Relaxed surfaces of LaAuMn2Te2O12 (P-1)

Miller indices refer to the conventional cell with roughly a = 5.1 Å, b = 5.1 Å, c = 10.8 Å, alpha = 85.9°, beta = 98.3°, gamma = 120.0°. A slab's termination, or an adsorbate's site, needn't be the most stable one. Unless it was free, the lattice is the bulk crystal's, which may come from another functional.

A (001) slab with H2O added as an adsorbate (4 Au, 2 H, 4 La, 8 Mn, 49 O and 8 Te atoms), relaxed in r2SCAN+U with the first 22 atoms held:
75
Lattice="-10.1759 0 0 -5.0387 -8.858 0 0 0 26.4828" pbc="T T F"
Au -6.956 -0.045 7.27
Au -1.862 -0.042 7.276
O -12.974 -7.173 8.286
O -7.889 -7.174 8.286
O -10.351 -6.144 8.341
O -5.263 -6.15 8.336
O -5.386 -2.818 8.35
O -7.883 -1.803 8.303
O -2.797 -1.799 8.304
O -10.011 -0.015 8.264
O -4.93 -0.011 8.267
O -12.637 -4.426 8.384
O -7.547 -4.428 8.382
O -10.474 -2.82 8.352
Mn -9.427 -7.401 9.345
Mn -4.337 -7.404 9.343
Te -11.954 -5.911 9.327
Te -6.864 -5.913 9.325
Te -9.485 -1.542 9.336
Te -4.399 -1.539 9.335
Mn -6.917 -3.012 9.379
Mn -1.831 -3.009 9.38
O -5.93 -7.244 10.443
O -8.824 -0.052 10.415
O -3.736 -0.051 10.414
O -11.019 -7.238 10.452
O -13.535 -6.173 10.475
O -8.443 -6.172 10.473
O -11.365 -4.465 10.519
O -6.264 -4.469 10.514
O -8.525 -2.781 10.493
O -3.439 -2.78 10.488
O -11.072 -1.649 10.46
O -5.986 -1.646 10.459
La -9.402 -4.506 11.995
La -4.294 -4.492 12.001
La -6.967 -0.015 12.002
La -1.868 -0.006 11.99
O -7.871 -7.215 13.517
O -5.282 -6.141 13.536
O -7.54 -4.468 13.547
O -10.354 -2.85 13.53
O -5.295 -2.84 13.504
O -7.808 -1.718 13.534
O -2.739 -1.728 13.473
O -10.065 -0.05 13.48
O -5.019 -0.046 13.496
O -12.943 -7.199 13.563
O -10.378 -6.137 13.559
O -12.588 -4.47 13.56
Mn -6.878 -5.966 14.637
Te -1.777 -2.968 14.641
Mn -9.423 -1.501 14.627
Mn -4.332 -1.526 14.607
Te -9.435 -7.473 14.676
Te -4.359 -7.46 14.675
Mn -11.947 -5.957 14.66
Te -6.858 -3.001 14.651
O -5.964 -7.231 15.648
O -3.387 -2.751 15.629
O -10.967 -1.694 15.639
O -8.814 -0.076 15.635
O -3.718 -0.106 15.621
O -11.028 -7.212 15.678
O -13.515 -6.179 15.737
O -8.41 -6.205 15.706
O -11.399 -4.491 15.71
O -6.301 -4.519 15.669
O -8.455 -2.716 15.697
O -5.843 -1.774 15.699
Au -9.382 -4.469 16.716
Au -4.098 -4.819 17.05
H -5.294 -2.629 17.334
O -4.924 -3.161 18.077
H -4.198 -2.626 18.421

A (001) slab with NH3 added as an adsorbate (4 Au, 3 H, 4 La, 8 Mn, 1 N, 48 O and 8 Te atoms), relaxed in r2SCAN+U with the first 22 atoms held:
76
Lattice="-10.1759 0 0 -5.0387 -8.858 0 0 0 26.4828" pbc="T T F"
Au -6.956 -0.045 7.27
Au -1.862 -0.042 7.276
O -12.974 -7.173 8.286
O -7.889 -7.174 8.286
O -10.351 -6.144 8.341
O -5.263 -6.15 8.336
O -5.386 -2.818 8.35
O -7.883 -1.803 8.303
O -2.797 -1.799 8.304
O -10.011 -0.015 8.264
O -4.93 -0.011 8.267
O -12.637 -4.426 8.384
O -7.547 -4.428 8.382
O -10.474 -2.82 8.352
Mn -9.427 -7.401 9.345
Mn -4.337 -7.404 9.343
Te -11.954 -5.911 9.327
Te -6.864 -5.913 9.325
Te -9.485 -1.542 9.336
Te -4.399 -1.539 9.335
Mn -6.917 -3.012 9.379
Mn -1.831 -3.009 9.38
O -5.93 -7.244 10.442
O -8.822 -0.052 10.414
O -3.737 -0.051 10.414
O -11.021 -7.239 10.451
O -13.536 -6.172 10.473
O -8.444 -6.172 10.474
O -11.364 -4.465 10.52
O -6.265 -4.469 10.516
O -8.524 -2.78 10.493
O -3.438 -2.779 10.488
O -11.071 -1.649 10.461
O -5.986 -1.648 10.459
La -9.398 -4.499 11.997
La -4.291 -4.491 11.999
La -6.965 -0.025 12.001
La -1.876 -0.004 11.991
O -7.862 -7.205 13.522
O -5.282 -6.14 13.535
O -10.355 -2.862 13.548
O -5.299 -2.835 13.49
O -7.825 -1.727 13.528
O -2.736 -1.733 13.468
O -10.073 -0.054 13.481
O -5.003 -0.036 13.479
O -12.94 -7.204 13.555
O -10.369 -6.126 13.569
O -12.585 -4.475 13.557
O -7.546 -4.465 13.564
Mn -6.869 -5.958 14.646
Te -1.791 -2.97 14.647
Mn -9.43 -1.503 14.631
Mn -4.336 -1.524 14.598
Te -9.428 -7.474 14.675
Te -4.358 -7.461 14.668
Mn -11.946 -5.96 14.656
Te -6.852 -2.992 14.653
O -3.409 -2.762 15.622
O -10.974 -1.7 15.648
O -8.817 -0.075 15.633
O -3.713 -0.108 15.614
O -11.024 -7.215 15.674
O -5.955 -7.227 15.652
O -13.514 -6.182 15.721
O -8.394 -6.224 15.726
O -11.427 -4.497 15.722
O -6.286 -4.506 15.673
O -8.44 -2.691 15.717
O -5.856 -1.729 15.661
Au -9.378 -4.464 16.629
Au -4.034 -4.9 17.144
H -5.146 -2.706 17.631
N -4.769 -3.38 18.302
H -4.044 -2.916 18.837
H -5.51 -3.662 18.931

A (001) slab (4 Au, 4 La, 8 Mn, 48 O and 8 Te atoms), relaxed in r2SCAN+U with the first 22 atoms held:
72
Lattice="-10.1759 0 0 -5.0387 -8.858 0 0 0 26.4828" pbc="T T F"
Au -6.956 -0.045 7.27
Au -1.862 -0.042 7.276
O -12.974 -7.173 8.286
O -7.889 -7.174 8.286
O -10.351 -6.144 8.341
O -5.263 -6.15 8.336
O -5.386 -2.818 8.35
O -7.883 -1.803 8.303
O -2.797 -1.799 8.304
O -10.011 -0.015 8.264
O -4.93 -0.011 8.267
O -12.637 -4.426 8.384
O -7.547 -4.428 8.382
O -10.474 -2.82 8.352
Mn -9.427 -7.401 9.345
Mn -4.337 -7.404 9.343
Te -11.954 -5.911 9.327
Te -6.864 -5.913 9.325
Te -9.485 -1.542 9.336
Te -4.399 -1.539 9.335
Mn -6.917 -3.012 9.379
Mn -1.831 -3.009 9.38
O -11.02 -7.241 10.448
O -5.932 -7.246 10.444
O -8.822 -0.052 10.412
O -3.737 -0.051 10.414
O -13.536 -6.171 10.472
O -8.445 -6.172 10.473
O -11.362 -4.466 10.521
O -6.269 -4.469 10.518
O -8.523 -2.78 10.491
O -3.437 -2.777 10.491
O -5.984 -1.651 10.461
O -11.071 -1.648 10.461
La -9.385 -4.495 11.999
La -4.297 -4.492 12
La -6.966 -0.017 11.994
La -1.882 -0.014 11.993
O -12.938 -7.199 13.525
O -7.852 -7.196 13.523
O -10.375 -2.863 13.532
O -5.284 -2.86 13.532
O -7.833 -1.734 13.499
O -2.744 -1.732 13.5
O -10.081 -0.041 13.473
O -4.994 -0.037 13.473
O -10.368 -6.118 13.554
O -5.277 -6.122 13.552
O -12.624 -4.461 13.587
O -7.529 -4.461 13.579
Mn -9.438 -1.501 14.612
Mn -4.351 -1.498 14.614
Te -9.434 -7.455 14.668
Te -4.347 -7.458 14.667
Mn -11.963 -5.966 14.654
Mn -6.873 -5.965 14.651
Te -6.871 -2.97 14.657
Te -1.784 -2.968 14.658
O -10.97 -1.69 15.642
O -5.883 -1.69 15.641
O -8.807 -0.087 15.61
O -3.718 -0.083 15.61
O -11.033 -7.218 15.661
O -5.947 -7.219 15.657
O -13.498 -6.203 15.715
O -8.407 -6.198 15.712
O -11.434 -4.492 15.734
O -6.341 -4.492 15.729
O -8.473 -2.71 15.688
O -3.385 -2.703 15.691
Au -9.407 -4.478 16.709
Au -4.306 -4.475 16.703
